Relaxed structures: R-3m PdCoO2(01-15) on Fm-3m TaC(100)

5 cells of PdCoO2(01-15) on 10 of TaC(100), with [5-501] along [01-2]; the film is strained by +0.0% and −1.8% in the plane and +1.2% along its normal. The learned potential PET-MAD placed the film on the substrate, for up to three pairs of terminations. DFT then relaxed up to 6 Å on each side of the interface, with the rest of the substrate held and the rest of the film rigid, and the same atoms of each slab alone.

The interface (60 C, 30 Co, 60 O, 30 Pd and 60 Ta atoms), relaxed in r2SCAN+rVV10:
240
Lattice="3.1504 9.4512 0 -9.4512 3.1504 0 0 0 38.4" pbc="T T F"
C -9.447 3.153 7.027
C -6.297 3.153 7.027
C -3.147 3.153 7.027
C 0.004 3.153 7.027
C -6.297 6.303 7.027
C -3.147 6.303 7.027
C 0.004 6.303 7.027
C -6.297 9.454 7.027
C -3.147 9.454 7.027
C 0.004 9.454 7.027
Ta -4.721 1.579 7.249
Ta -1.571 1.579 7.249
Ta -7.872 4.73 7.249
Ta -4.721 4.73 7.249
Ta -1.571 4.73 7.249
Ta -7.872 7.88 7.249
Ta -4.722 7.88 7.249
Ta -1.571 7.88 7.249
Ta 1.579 7.88 7.249
Ta -4.721 11.03 7.249
C -4.725 1.576 9.307
C -1.575 1.576 9.307
C -7.875 4.726 9.307
C -4.725 4.726 9.307
C -1.575 4.726 9.307
C 1.576 4.726 9.307
C -4.725 7.876 9.307
C -1.575 7.876 9.307
C 1.576 7.876 9.307
C -4.725 11.027 9.307
Ta 0 0 9.386
Ta -6.3 3.15 9.386
Ta -3.15 3.15 9.386
Ta 0 3.15 9.386
Ta -6.3 6.301 9.386
Ta -3.15 6.301 9.386
Ta 0 6.301 9.386
Ta -6.3 9.451 9.386
Ta -3.15 9.451 9.386
Ta 0 9.451 9.386
C 0 0 11.558
Ta -4.726 1.575 11.558
Ta -1.575 1.575 11.558
C -6.301 3.15 11.558
C -3.15 3.15 11.558
C 0 3.15 11.558
Ta -7.876 4.726 11.558
Ta -4.726 4.726 11.558
Ta -1.575 4.726 11.558
Ta 1.575 4.726 11.558
C -6.301 6.301 11.558
C -3.15 6.301 11.558
C 0 6.301 11.558
Ta -4.726 7.876 11.558
Ta -1.575 7.876 11.558
Ta 1.575 7.876 11.558
C -6.301 9.451 11.558
C -3.15 9.451 11.558
C 0 9.451 11.558
Ta -4.726 11.026 11.558
Ta -0.002 0.004 13.833
C -4.729 1.583 13.77
C -1.579 1.574 13.775
Ta -6.301 3.14 13.837
Ta -0.004 3.14 13.758
Ta -3.147 3.156 13.811
C -7.869 4.718 13.756
C -4.726 4.722 13.782
C -1.579 4.727 13.754
C 1.571 4.727 13.758
Ta -6.309 6.3 13.821
Ta -3.143 6.314 13.81
Ta -0.003 6.294 13.816
C -4.725 7.87 13.791
C -1.566 7.873 13.788
C 1.576 7.871 13.777
Ta -6.282 9.432 13.825
Ta -3.155 9.445 13.801
Ta -0.006 9.463 13.835
C -4.72 11.027 13.758
Ta -7.935 4.756 15.946
Ta -1.508 1.611 15.991
C -6.288 3.151 16.034
C -3.161 3.151 15.991
C -0.005 3.153 16.037
Ta -1.517 4.704 15.978
Ta 1.532 4.662 15.965
Ta -4.678 4.814 16.019
C -6.299 6.301 16.022
C 0 6.307 16.036
Ta -4.67 7.891 16.039
Ta -1.631 7.871 15.999
Ta 1.562 7.885 16.003
C -6.316 9.436 16.016
C 0.013 9.446 16.035
Ta -4.721 10.992 15.979
Ta -1.602 10.953 15.99
C -6.299 12.581 16.045
C -3.129 6.296 16.12
C -3.154 9.447 16.088
Ta -6.293 3.109 18.105
Ta -3.115 3.185 18.082
Ta -6.473 6.263 18.117
Ta -0.046 9.411 18.138
Ta -6.282 9.452 18.135
Ta -9.374 3.181 18.154
C -4.742 4.707 18.183
C -1.554 4.695 18.203
Ta 0.019 6.224 18.166
C 1.566 7.845 18.229
C -4.73 11.021 18.238
C -4.749 1.585 18.263
C -1.521 1.633 18.299
C -7.873 4.708 18.327
C 1.5 4.674 18.265
C -4.695 7.867 18.31
C -1.542 7.92 18.387
Ta -3.154 9.503 18.428
Ta -3.077 6.332 18.49
Ta -0.093 3.177 18.961
Pd -2.642 1.624 20.125
Pd -4.183 4.496 20.128
Pd 1.749 8.614 20.144
Pd -5.224 7.039 20.166
O -3.324 9.375 20.537
O -2.192 6.682 20.576
Pd -6.465 9.43 20.565
O -0.749 4.104 20.703
O 0.435 1.821 20.832
Co -0.406 5.997 20.867
Co -1.627 8.538 20.873
O -4.595 11.91 20.968
Co 0.993 3.568 21.115
Co -7.293 4.219 21.111
Co -2.899 11.154 21.055
O 0.036 7.783 21.197
O -1.133 10.379 21.191
O -5.579 3.48 21.298
O 1.306 5.366 21.265
O -6.722 6.051 21.281
Pd -2.228 3.538 22.022
Pd -0.954 1.087 22.111
Pd -3.433 6.069 22.073
Pd -4.615 8.656 22.159
Pd -5.968 11.275 22.237
O -1.564 8.622 22.858
O -7.174 4.284 22.993
O -0.272 6.101 22.999
O -2.772 11.161 22.952
Co -5.441 3.535 23.14
O 1.044 3.632 23.071
Co 1.475 5.447 23.14
Co -6.662 6.086 23.148
Co 0.174 7.909 23.072
Co -1.046 10.438 23.067
O -3.692 2.825 23.237
O 0.703 9.746 23.226
O -4.914 5.357 23.275
O 1.954 7.281 23.267
O -6.164 7.915 23.276
Pd -2.925 7.925 24.116
Pd -0.417 2.917 24.174
Pd -8.611 3.574 24.165
Pd -1.665 5.413 24.172
Pd -4.182 10.469 24.158
O -5.332 3.592 25.02
O 1.602 5.493 25.02
O -6.581 6.123 25.029
O 0.316 8.003 24.989
O -0.94 10.51 24.977
Co -3.601 2.876 25.142
Co 2.06 7.308 25.147
Co 0.799 9.811 25.13
Co -4.847 5.407 25.159
Co -6.106 7.94 25.158
O -1.87 2.174 25.293
O -3.122 4.687 25.305
O -4.364 7.224 25.301
O 2.544 9.123 25.298
O -5.638 9.757 25.303
Pd -6.78 2.873 26.171
Pd 0.151 4.763 26.171
Pd -8.04 5.393 26.171
Pd -1.109 7.284 26.171
Pd -2.369 9.804 26.171
O -3.505 2.936 27.035
O -4.765 5.456 27.035
O 2.166 7.347 27.035
O -6.026 7.977 27.035
O 0.905 9.867 27.035
Co -1.764 2.231 27.191
Co -3.024 4.751 27.191
Co -4.285 7.271 27.191
Co 2.646 9.162 27.191
Co -5.545 9.792 27.191
O -0.032 1.521 27.329
O -1.292 4.042 27.329
O -2.552 6.562 27.329
O -3.812 9.082 27.329
O -5.072 11.602 27.329
Pd -4.948 2.214 28.186
Pd -6.208 4.734 28.186
Pd 0.723 6.624 28.186
Pd -7.468 7.254 28.186
Pd -0.537 9.144 28.186
O -1.675 2.277 29.084
O -2.935 4.798 29.084
O -4.195 7.318 29.084
O 2.736 9.208 29.084
O -5.455 9.838 29.084
Co 0.065 1.572 29.24
Co -1.195 4.093 29.24
Co -2.455 6.613 29.24
Co -3.715 9.133 29.24
Co -4.976 11.654 29.24
O 0.536 3.382 29.34
O -7.655 4.012 29.34
O -0.724 5.903 29.34
O -1.984 8.423 29.34
O -3.245 10.943 29.34
Pd -3.169 1.529 30.187
Pd -4.429 4.049 30.187
Pd -5.689 6.569 30.187
Pd 1.242 8.46 30.187
Pd -6.949 9.09 30.187
O 0.239 1.66 31.101
O -1.022 4.18 31.101
O -2.282 6.7 31.101
O -3.542 9.221 31.101
O -4.802 11.741 31.101
Co 0.716 3.474 31.159
Co -7.475 4.104 31.159
Co -0.544 5.995 31.159
Co -1.805 8.515 31.159
Co -3.065 11.035 31.159
O -5.803 3.364 31.388
O 1.128 5.254 31.388
O -7.063 5.884 31.388
O -0.132 7.774 31.388
O -1.392 10.294 31.388

The strained slab of R-3m PdCoO2(01-15) alone (30 Co, 60 O and 30 Pd atoms), relaxed in r2SCAN+rVV10:
120
Lattice="3.1504 9.4512 0 -9.4512 3.1504 0 0 0 25.6" pbc="T T F"
Pd -2.7 1.739 7.227
Pd -3.961 4.259 7.227
Pd -5.221 6.78 7.227
Pd 1.71 8.67 7.227
Pd -6.481 9.3 7.227
O 0.447 1.738 7.918
O -0.813 4.258 7.918
O -2.073 6.779 7.918
O -3.334 9.299 7.918
O -4.594 11.819 7.918
Co 0.863 3.521 8.123
Co -7.328 4.151 8.123
Co -0.397 6.042 8.123
Co -1.657 8.562 8.123
Co -2.917 11.082 8.123
O -5.558 3.461 8.193
O 1.373 5.351 8.193
O -6.819 5.981 8.193
O 0.112 7.871 8.193
O -1.148 10.392 8.193
Pd -0.928 1.05 9.143
Pd -2.188 3.571 9.143
Pd -3.448 6.091 9.143
Pd -4.708 8.611 9.143
Pd -5.969 11.132 9.143
O 1.039 3.609 9.965
O -7.152 4.239 9.965
O -0.222 6.13 9.965
O -1.482 8.65 9.965
O -2.742 11.17 9.965
Co -5.417 3.532 10.097
Co 1.514 5.422 10.097
Co -6.677 6.052 10.097
Co 0.254 7.943 10.097
Co -1.006 10.463 10.097
O -3.674 2.828 10.254
O -4.934 5.348 10.254
O 1.997 7.239 10.254
O -6.194 7.869 10.254
O 0.737 9.759 10.254
Pd -0.399 2.89 11.133
Pd -8.59 3.52 11.133
Pd -1.659 5.41 11.133
Pd -2.919 7.931 11.133
Pd -4.179 10.451 11.133
O -5.323 3.579 11.99
O 1.608 5.469 11.99
O -6.583 6.099 11.99
O 0.348 7.989 11.99
O -0.912 10.51 11.99
Co -3.584 2.873 12.138
Co -4.844 5.393 12.138
Co 2.087 7.283 12.138
Co -6.104 7.913 12.138
Co 0.826 9.803 12.138
O -1.843 2.168 12.285
O -3.104 4.688 12.285
O -4.364 7.208 12.285
O 2.567 9.099 12.285
O -5.624 9.729 12.285
Pd -6.765 2.857 13.159
Pd 0.166 4.747 13.159
Pd -8.025 5.377 13.159
Pd -1.094 7.268 13.159
Pd -2.354 9.788 13.159
O -3.49 2.92 14.023
O -4.75 5.44 14.023
O 2.18 7.331 14.023
O -6.011 7.961 14.023
O 0.92 9.851 14.023
Co -1.749 2.215 14.179
Co -3.009 4.735 14.179
Co -4.269 7.255 14.179
Co 2.661 9.146 14.179
Co -5.53 9.776 14.179
O -0.017 1.505 14.317
O -1.277 4.026 14.317
O -2.537 6.546 14.317
O -3.797 9.066 14.317
O -5.057 11.586 14.317
Pd -4.933 2.197 15.174
Pd -6.193 4.718 15.174
Pd 0.738 6.608 15.174
Pd -7.453 7.238 15.174
Pd -0.522 9.128 15.174
O -1.66 2.261 16.072
O -2.92 4.782 16.072
O -4.18 7.302 16.072
O 2.751 9.192 16.072
O -5.44 9.822 16.072
Co 0.08 1.556 16.228
Co -1.18 4.077 16.228
Co -2.44 6.597 16.228
Co -3.7 9.117 16.228
Co -4.96 11.638 16.228
O 0.551 3.366 16.328
O -7.64 3.996 16.328
O -0.709 5.887 16.328
O -1.969 8.407 16.328
O -3.23 10.927 16.328
Pd -3.154 1.513 17.175
Pd -4.414 4.033 17.175
Pd -5.674 6.553 17.175
Pd 1.257 8.444 17.175
Pd -6.934 9.074 17.175
O 0.254 1.644 18.089
Co 0.731 3.458 18.146
Co -7.46 4.089 18.146
O -1.007 4.164 18.089
Co -0.529 5.979 18.146
O -2.267 6.684 18.089
Co -1.79 8.499 18.146
O -3.527 9.205 18.089
Co -3.05 11.019 18.146
O -4.787 11.725 18.089
O -5.788 3.348 18.376
O 1.143 5.238 18.376
O -7.048 5.868 18.376
O -0.117 7.758 18.376
O -1.377 10.278 18.376

The interface (60 C, 30 Co, 60 O, 30 Pd and 60 Ta atoms), relaxed in r2SCAN+rVV10:
240
Lattice="3.1504 9.4512 0 -9.4512 3.1504 0 0 0 38.4" pbc="T T F"
C -9.447 3.153 7.008
C -6.297 3.153 7.008
C -3.147 3.153 7.008
C 0.004 3.153 7.008
C -6.297 6.303 7.008
C -3.147 6.303 7.008
C 0.004 6.303 7.008
C -6.297 9.454 7.008
C -3.147 9.454 7.008
C 0.004 9.454 7.008
Ta -4.721 1.579 7.23
Ta -1.571 1.579 7.23
Ta -7.872 4.73 7.23
Ta -4.721 4.73 7.23
Ta -1.571 4.73 7.23
Ta -7.872 7.88 7.23
Ta -4.722 7.88 7.23
Ta -1.571 7.88 7.23
Ta 1.579 7.88 7.23
Ta -4.721 11.03 7.23
C -4.725 1.576 9.288
C -1.575 1.576 9.288
C -7.875 4.726 9.288
C -4.725 4.726 9.288
C -1.575 4.726 9.288
C 1.576 4.726 9.288
C -4.725 7.876 9.288
C -1.575 7.876 9.288
C 1.576 7.876 9.288
C -4.725 11.027 9.288
Ta 0 0 9.367
Ta -6.3 3.15 9.367
Ta -3.15 3.15 9.367
Ta 0 3.15 9.367
Ta -6.3 6.301 9.367
Ta -3.15 6.301 9.367
Ta 0 6.301 9.367
Ta -6.3 9.451 9.367
Ta -3.15 9.451 9.367
Ta 0 9.451 9.367
C 0 0 11.539
Ta -4.726 1.575 11.539
Ta -1.575 1.575 11.539
C -6.301 3.15 11.539
C -3.15 3.15 11.539
C 0 3.15 11.539
Ta -7.876 4.726 11.539
Ta -4.726 4.726 11.539
Ta -1.575 4.726 11.539
Ta 1.575 4.726 11.539
C -6.301 6.301 11.539
C -3.15 6.301 11.539
C 0 6.301 11.539
Ta -4.726 7.876 11.539
Ta -1.575 7.876 11.539
Ta 1.575 7.876 11.539
C -6.301 9.451 11.539
C -3.15 9.451 11.539
C 0 9.451 11.539
Ta -4.726 11.026 11.539
C -4.726 1.577 13.732
C -1.569 1.575 13.745
C -4.718 4.732 13.746
C -1.575 4.726 13.734
C -1.577 7.873 13.75
C 1.58 7.879 13.745
C -4.725 11.023 13.741
Ta -9.443 3.147 13.812
Ta -3.156 3.149 13.806
Ta -0.001 3.14 13.816
Ta -6.28 3.162 13.793
C -7.875 4.722 13.762
C 1.573 4.724 13.754
Ta -6.31 6.297 13.804
Ta -3.15 6.304 13.799
Ta 0.004 6.307 13.803
C -4.728 7.875 13.75
Ta -6.309 9.442 13.834
Ta -3.163 9.461 13.777
Ta 0.005 9.459 13.76
Ta -1.579 1.511 15.965
C -0.023 3.133 16.029
C -6.284 3.153 16.022
C -3.146 3.161 16.009
Ta -7.853 4.742 16.011
Ta -1.58 4.749 15.951
Ta -4.767 4.767 15.965
C -0.004 6.291 15.984
Ta -7.869 7.787 15.975
Ta -4.717 7.834 15.98
Ta -1.546 7.945 15.99
Ta 1.529 7.92 15.957
C -6.305 9.449 16.021
C -3.166 9.46 15.986
Ta -1.545 10.989 15.953
Ta -4.696 11.085 15.975
C -6.293 6.306 16.084
C -3.135 6.312 16.056
C 0.007 9.461 16.076
C -6.294 12.593 16.066
C -4.685 1.602 18.134
Ta -3.136 3.136 18.097
C -1.601 4.701 18.135
Ta 0.042 6.297 18.082
Ta -6.33 9.434 18.09
C -4.747 10.981 18.125
Ta -0.083 3.097 18.203
Ta -6.183 3.222 18.243
C -7.829 4.701 18.227
C -4.74 7.865 18.243
C -1.555 7.95 18.174
Ta -3.199 9.499 18.181
C -1.624 1.52 18.284
C 1.517 4.699 18.295
C -4.668 4.771 18.267
Ta -3.127 6.305 18.289
C 1.589 7.873 18.255
Ta -6.298 12.504 18.264
Ta -6.276 6.361 18.365
Ta 0.009 9.411 18.594
O 0.124 2.397 20.203
O -8.397 2.864 20.154
O -2.479 6.972 20.234
O -3.689 9.478 20.22
O -6.043 3.652 20.341
Co -7.693 4.596 20.261
Co 0.756 4.147 20.417
O -6.895 6.376 20.364
O -0.145 8.417 20.444
Co -1.961 8.845 20.382
Co -3.379 11.303 20.374
O -1.007 4.708 20.495
Co -0.675 6.476 20.478
O 1.149 5.949 20.637
O -1.561 10.686 20.573
Pd -1.338 1.529 21.391
Pd -5.132 8.893 21.434
Pd -2.521 3.951 21.51
Pd -3.865 6.352 21.469
Pd -6.477 11.564 21.464
O -7.549 4.613 22.192
O 0.724 4.002 22.288
O -1.868 8.986 22.293
O -3.165 11.498 22.274
Co -5.83 3.855 22.362
Co -7.017 6.415 22.395
O -0.565 6.563 22.389
Co -0.102 8.359 22.442
Co -1.418 10.803 22.407
O -4.077 3.174 22.527
Co 1.156 5.836 22.479
O -5.324 5.659 22.572
O 1.615 7.639 22.634
O -6.568 8.239 22.596
O 0.364 10.177 22.55
Pd -8.965 3.903 23.422
Pd -4.58 10.808 23.449
Pd -0.739 3.269 23.459
Pd -2.022 5.811 23.5
Pd -3.304 8.283 23.461
O -5.72 3.926 24.262
O -6.975 6.452 24.281
O -0.034 8.382 24.313
O -1.293 10.88 24.309
Co -3.97 3.238 24.434
Co -5.235 5.739 24.448
O 1.238 5.842 24.358
Co 0.453 10.195 24.45
Co 1.706 7.664 24.483
Co -6.486 8.273 24.469
O -2.214 2.554 24.601
O -3.494 5.052 24.603
O -4.751 7.558 24.606
O 2.197 9.484 24.603
O -6.012 10.091 24.615
Pd -7.147 3.225 25.474
Pd -0.216 5.115 25.474
Pd -8.407 5.745 25.474
Pd -1.476 7.636 25.474
Pd -2.736 10.156 25.474
O -3.874 3.288 26.344
O -5.134 5.808 26.344
O 1.797 7.698 26.344
O -6.394 8.328 26.344
O 0.537 10.219 26.344
Co -2.133 2.583 26.491
Co -3.393 5.103 26.491
Co -4.653 7.623 26.491
Co 2.277 9.513 26.491
Co -5.914 10.143 26.491
O -0.393 1.876 26.646
O -1.654 4.397 26.646
O -2.914 6.917 26.646
O -4.174 9.437 26.646
O -5.434 11.958 26.646
Pd -5.318 2.563 27.495
Pd -6.578 5.084 27.495
Pd 0.353 6.974 27.495
Pd -7.838 7.604 27.495
Pd -0.908 9.494 27.495
O -2.043 2.628 28.375
O -3.303 5.149 28.375
O -4.563 7.669 28.375
O 2.368 9.559 28.375
O -5.823 10.189 28.375
Co -0.303 1.923 28.539
Co -1.563 4.443 28.539
Co -2.823 6.963 28.539
Co -4.083 9.484 28.539
Co -5.343 12.004 28.539
O 0.179 3.738 28.678
O -8.012 4.368 28.678
O -1.081 6.258 28.678
O -2.341 8.778 28.678
O -3.602 11.299 28.678
Pd -3.538 1.88 29.481
Pd -4.798 4.401 29.481
Pd -6.059 6.921 29.481
Pd 0.872 8.811 29.481
Pd -7.319 9.441 29.481
O -0.157 1.997 30.443
O -1.417 4.518 30.443
O -2.677 7.038 30.443
O -3.937 9.558 30.443
O -5.197 12.079 30.443
Co 0.354 3.828 30.524
Co -7.837 4.458 30.524
Co -0.907 6.349 30.524
Co -2.167 8.869 30.524
Co -3.427 11.389 30.524
O -6.162 3.72 30.739
O 0.769 5.61 30.739
O -7.422 6.24 30.739
O -0.491 8.13 30.739
O -1.751 10.651 30.739
Pd -1.759 1.2 31.402
Pd -3.019 3.72 31.402
Pd -4.279 6.24 31.402
Pd 2.651 8.131 31.402
Pd -5.54 8.761 31.402

The strained slab of R-3m PdCoO2(01-15) alone (30 Co, 60 O and 30 Pd atoms), relaxed in r2SCAN+rVV10:
120
Lattice="3.1504 9.4512 0 -9.4512 3.1504 0 0 0 25.6" pbc="T T F"
O 0.107 2.112 7.251
O -8.084 2.742 7.25
O -1.153 4.633 7.251
O -2.413 7.153 7.25
O -3.674 9.673 7.251
O -5.918 3.825 7.519
Co 0.525 3.896 7.456
Co -7.666 4.526 7.456
O 1.013 5.715 7.519
O -7.178 6.346 7.519
Co -0.736 6.416 7.457
O -0.247 8.236 7.519
Co -1.996 8.937 7.456
O -1.508 10.756 7.519
Co -3.256 11.457 7.456
Pd -1.282 1.417 8.426
Pd -2.542 3.938 8.426
Pd -3.802 6.458 8.426
Pd -5.062 8.978 8.426
Pd -6.323 11.499 8.426
O 0.678 3.973 9.28
O -7.513 4.603 9.28
O -0.582 6.493 9.28
O -1.842 9.013 9.28
O -3.102 11.534 9.28
Co -5.777 3.896 9.382
Co 1.154 5.786 9.382
Co -7.037 6.416 9.382
Co -0.106 8.306 9.382
Co -1.366 10.826 9.382
O -4.034 3.192 9.54
O -5.294 5.712 9.54
O 1.637 7.602 9.54
O -6.554 8.232 9.54
O 0.377 10.123 9.54
Pd -0.759 3.254 10.428
Pd -8.95 3.884 10.428
Pd -2.019 5.774 10.428
Pd -3.279 8.294 10.428
Pd -4.54 10.815 10.428
O -5.678 3.944 11.291
O 1.252 5.835 11.291
O -6.939 6.464 11.291
O -0.008 8.355 11.291
O -1.268 10.875 11.291
Co -3.945 3.236 11.422
Co -5.205 5.756 11.422
Co 1.726 7.646 11.422
Co -6.466 8.276 11.423
Co 0.465 10.167 11.423
O -2.201 2.533 11.576
O -3.462 5.053 11.576
O -4.722 7.573 11.576
O 2.209 9.463 11.576
O -5.982 10.093 11.576
Pd -7.118 3.224 12.446
Pd -0.187 5.114 12.446
Pd -8.378 5.744 12.446
Pd -1.448 7.634 12.446
Pd -2.708 10.154 12.446
O -3.845 3.286 13.317
O -5.105 5.807 13.317
O 1.826 7.697 13.317
O -6.365 8.327 13.317
O 0.566 10.217 13.317
Co -2.104 2.581 13.464
Co -3.365 5.101 13.464
Co -4.625 7.622 13.464
Co 2.306 9.512 13.464
Co -5.885 10.142 13.464
O -0.365 1.875 13.619
O -1.625 4.395 13.619
O -2.885 6.915 13.619
O -4.145 9.436 13.619
O -5.405 11.956 13.619
Pd -5.289 2.562 14.468
Pd -6.55 5.082 14.468
Pd 0.381 6.973 14.468
Pd -7.81 7.603 14.468
Pd -0.879 9.493 14.468
O -2.014 2.627 15.347
O -3.274 5.147 15.347
O -4.535 7.667 15.347
O 2.396 9.558 15.347
O -5.795 10.188 15.347
Co -0.274 1.921 15.512
Co -1.534 4.442 15.512
Co -2.794 6.962 15.512
Co -4.054 9.482 15.512
Co -5.314 12.003 15.512
O 0.208 3.736 15.65
O -7.983 4.367 15.65
O -1.053 6.257 15.65
O -2.313 8.777 15.65
O -3.573 11.297 15.65
Pd -3.51 1.879 16.454
Pd -4.77 4.399 16.454
Pd -6.03 6.919 16.454
Pd 0.901 8.809 16.454
Pd -7.29 9.44 16.454
O -0.128 1.996 17.416
O -1.388 4.516 17.416
O -2.648 7.037 17.416
O -3.909 9.557 17.416
O -5.169 12.077 17.416
Co 0.382 3.827 17.497
Co -7.809 4.457 17.497
Co -0.878 6.347 17.497
Co -2.138 8.867 17.497
Co -3.398 11.388 17.497
O -6.133 3.718 17.712
O 0.798 5.609 17.712
O -7.393 6.239 17.712
O -0.462 8.129 17.712
O -1.722 10.649 17.712
Pd -1.73 1.198 18.375
Pd -2.99 3.719 18.375
Pd -4.251 6.239 18.375
Pd 2.68 8.129 18.375
Pd -5.511 8.759 18.375
